Relaxed surfaces of CuIr2Mn (P4/nmm)

Miller indices refer to the conventional cell with roughly a = 2.7 Å, c = 14.5 Å. A slab's termination, or an adsorbate's site, needn't be the most stable one. Unless it was free, the lattice is the bulk crystal's, which may come from another functional.

A (001) slab (4 Cu, 8 Ir and 4 Mn atoms), relaxed in RPBE:
16
Lattice="3.8567 0 0 0 3.8541 0 0 0 27.2242" pbc="T T F"
Cu 1.928 0.964 7.208
Cu 0 2.891 7.208
Ir 0 0.964 9.045
Ir 1.928 2.891 9.045
Mn 1.928 0.964 10.788
Mn 0 2.891 10.788
Ir 0 0.964 12.619
Ir 1.928 2.891 12.619
Ir 1.928 0.964 14.605
Ir 0 2.891 14.605
Mn 0 0.964 16.436
Mn 1.928 2.891 16.436
Ir 1.928 0.964 18.179
Ir 0 2.891 18.179
Cu 0 0.964 20.016
Cu 1.928 2.891 20.016

A (001) slab with H added as an adsorbate (16 Cu, 1 H, 32 Ir and 16 Mn atoms), relaxed in RPBE with the first 32 atoms held:
65
Lattice="-7.7134 0 0 -3.8567 -7.7081 0 0 0 27.2242" pbc="T T F"
Cu -9.642 -6.745 5.958
Cu -5.785 -6.745 5.958
Cu -7.713 -4.818 5.958
Cu -3.857 -4.818 5.958
Cu -5.785 -2.891 5.958
Cu -1.928 -2.891 5.958
Cu -7.713 -0.964 5.958
Cu -3.857 -0.964 5.958
Ir -7.713 -6.745 7.795
Ir -3.857 -6.745 7.795
Ir -9.642 -4.818 7.795
Ir -5.785 -4.818 7.795
Ir -7.713 -2.891 7.795
Ir -3.857 -2.891 7.795
Ir -5.785 -0.964 7.795
Ir -1.928 -0.964 7.795
Mn -9.642 -6.745 9.538
Mn -5.785 -6.745 9.538
Mn -7.713 -4.818 9.538
Mn -3.857 -4.818 9.538
Mn -5.785 -2.891 9.538
Mn -1.928 -2.891 9.538
Mn -7.713 -0.964 9.538
Mn -3.857 -0.964 9.538
Ir -7.713 -6.745 11.369
Ir -3.857 -6.745 11.369
Ir -9.642 -4.818 11.369
Ir -5.785 -4.818 11.369
Ir -7.713 -2.891 11.369
Ir -3.857 -2.891 11.369
Ir -5.785 -0.964 11.369
Ir -1.928 -0.964 11.369
Ir -9.642 -6.744 13.354
Ir -5.785 -6.744 13.354
Ir -7.713 -4.818 13.357
Ir -3.857 -4.818 13.355
Ir -5.785 -2.891 13.354
Ir -1.928 -2.891 13.354
Ir -7.713 -0.962 13.354
Ir -3.857 -0.965 13.354
Mn -7.713 -6.743 15.182
Mn -3.857 -6.737 15.193
Mn -9.65 -4.818 15.195
Mn -5.776 -4.818 15.195
Mn -7.713 -2.892 15.182
Mn -3.857 -2.898 15.193
Mn -5.785 -0.964 15.181
Mn -1.928 -0.963 15.181
Ir -9.632 -6.753 16.92
Ir -5.794 -6.753 16.921
Ir -7.713 -4.818 16.925
Ir -5.794 -2.882 16.921
Ir -1.919 -2.882 16.92
Ir -7.713 -0.959 16.923
Ir -3.857 -0.968 16.923
Ir -3.857 -4.818 16.969
Cu -7.713 -6.755 18.768
Cu -3.856 -6.804 18.782
Cu -9.581 -4.818 18.782
Cu -5.846 -4.818 18.781
H -3.854 -4.818 18.846
Cu -7.713 -2.881 18.768
Cu -3.856 -2.831 18.782
Cu -5.785 -0.964 18.768
Cu -1.928 -0.964 18.768

A (001) slab with H added as an adsorbate (16 Cu, 1 H, 32 Ir and 16 Mn atoms), relaxed in RPBE with the first 32 atoms held:
65
Lattice="-7.7134 0 0 -3.8567 -7.7081 0 0 0 27.2242" pbc="T T F"
Cu -9.642 -6.745 5.958
Cu -5.785 -6.745 5.958
Cu -7.713 -4.818 5.958
Cu -3.857 -4.818 5.958
Cu -5.785 -2.891 5.958
Cu -1.928 -2.891 5.958
Cu -7.713 -0.964 5.958
Cu -3.857 -0.964 5.958
Ir -7.713 -6.745 7.795
Ir -3.857 -6.745 7.795
Ir -9.642 -4.818 7.795
Ir -5.785 -4.818 7.795
Ir -7.713 -2.891 7.795
Ir -3.857 -2.891 7.795
Ir -5.785 -0.964 7.795
Ir -1.928 -0.964 7.795
Mn -9.642 -6.745 9.538
Mn -5.785 -6.745 9.538
Mn -7.713 -4.818 9.538
Mn -3.857 -4.818 9.538
Mn -5.785 -2.891 9.538
Mn -1.928 -2.891 9.538
Mn -7.713 -0.964 9.538
Mn -3.857 -0.964 9.538
Ir -7.713 -6.745 11.369
Ir -3.857 -6.745 11.369
Ir -9.642 -4.818 11.369
Ir -5.785 -4.818 11.369
Ir -7.713 -2.891 11.369
Ir -3.857 -2.891 11.369
Ir -5.785 -0.964 11.369
Ir -1.928 -0.964 11.369
Ir -9.641 -6.744 13.351
Ir -5.786 -6.746 13.357
Ir -7.713 -4.817 13.357
Ir -3.857 -4.818 13.351
Ir -5.787 -2.89 13.356
Ir -1.928 -2.89 13.356
Ir -7.714 -0.964 13.356
Ir -3.855 -0.964 13.356
Mn -7.713 -6.747 15.185
Mn -3.857 -6.744 15.187
Mn -9.641 -4.818 15.187
Mn -5.785 -4.815 15.185
Mn -7.722 -2.899 15.191
Mn -3.854 -2.886 15.183
Mn -5.788 -0.968 15.183
Mn -1.92 -0.955 15.191
Ir -9.632 -6.755 16.901
Ir -5.767 -6.734 16.943
Ir -7.731 -4.829 16.943
Ir -3.867 -4.808 16.901
Ir -5.791 -2.889 16.93
Ir -1.935 -2.909 16.945
Ir -3.851 -0.965 16.93
Ir -7.707 -0.945 16.945
Cu -7.693 -6.76 18.764
Cu -3.823 -6.71 18.824
Cu -9.676 -4.852 18.824
Cu -5.805 -4.802 18.764
Cu -7.721 -2.889 18.763
Cu -3.865 -2.874 18.766
Cu -5.777 -0.98 18.766
Cu -1.921 -0.965 18.763
H -2.893 -5.781 19.831

A (001) slab (16 Cu, 32 Ir and 16 Mn atoms), relaxed in RPBE with the first 32 atoms held:
64
Lattice="-7.7134 0 0 -3.8567 -7.7081 0 0 0 27.2242" pbc="T T F"
Cu -9.642 -6.745 5.958
Cu -5.785 -6.745 5.958
Cu -7.713 -4.818 5.958
Cu -3.857 -4.818 5.958
Cu -5.785 -2.891 5.958
Cu -1.928 -2.891 5.958
Cu -7.713 -0.964 5.958
Cu -3.857 -0.964 5.958
Ir -7.713 -6.745 7.795
Ir -3.857 -6.745 7.795
Ir -9.642 -4.818 7.795
Ir -5.785 -4.818 7.795
Ir -7.713 -2.891 7.795
Ir -3.857 -2.891 7.795
Ir -5.785 -0.964 7.795
Ir -1.928 -0.964 7.795
Mn -9.642 -6.745 9.538
Mn -5.785 -6.745 9.538
Mn -7.713 -4.818 9.538
Mn -3.857 -4.818 9.538
Mn -5.785 -2.891 9.538
Mn -1.928 -2.891 9.538
Mn -7.713 -0.964 9.538
Mn -3.857 -0.964 9.538
Ir -7.713 -6.745 11.369
Ir -3.857 -6.745 11.369
Ir -9.642 -4.818 11.369
Ir -5.785 -4.818 11.369
Ir -7.713 -2.891 11.369
Ir -3.857 -2.891 11.369
Ir -5.785 -0.964 11.369
Ir -1.928 -0.964 11.369
Ir -9.642 -6.745 13.356
Ir -5.785 -6.745 13.356
Ir -7.713 -4.818 13.356
Ir -3.857 -4.818 13.356
Ir -5.785 -2.891 13.356
Ir -1.928 -2.891 13.356
Ir -7.713 -0.963 13.356
Ir -3.857 -0.964 13.356
Mn -7.713 -6.745 15.185
Mn -3.857 -6.744 15.186
Mn -9.642 -4.818 15.186
Mn -5.785 -4.818 15.186
Mn -7.713 -2.891 15.185
Mn -3.857 -2.891 15.186
Mn -5.785 -0.964 15.185
Mn -1.928 -0.964 15.185
Ir -9.642 -6.745 16.928
Ir -5.785 -6.745 16.928
Ir -7.713 -4.818 16.928
Ir -3.857 -4.818 16.929
Ir -5.785 -2.891 16.928
Ir -1.928 -2.891 16.928
Ir -7.713 -0.964 16.928
Ir -3.857 -0.963 16.928
Cu -7.713 -6.745 18.764
Cu -3.857 -6.746 18.764
Cu -9.641 -4.818 18.764
Cu -5.786 -4.818 18.764
Cu -7.713 -2.89 18.764
Cu -3.857 -2.889 18.764
Cu -5.785 -0.964 18.764
Cu -1.928 -0.964 18.764
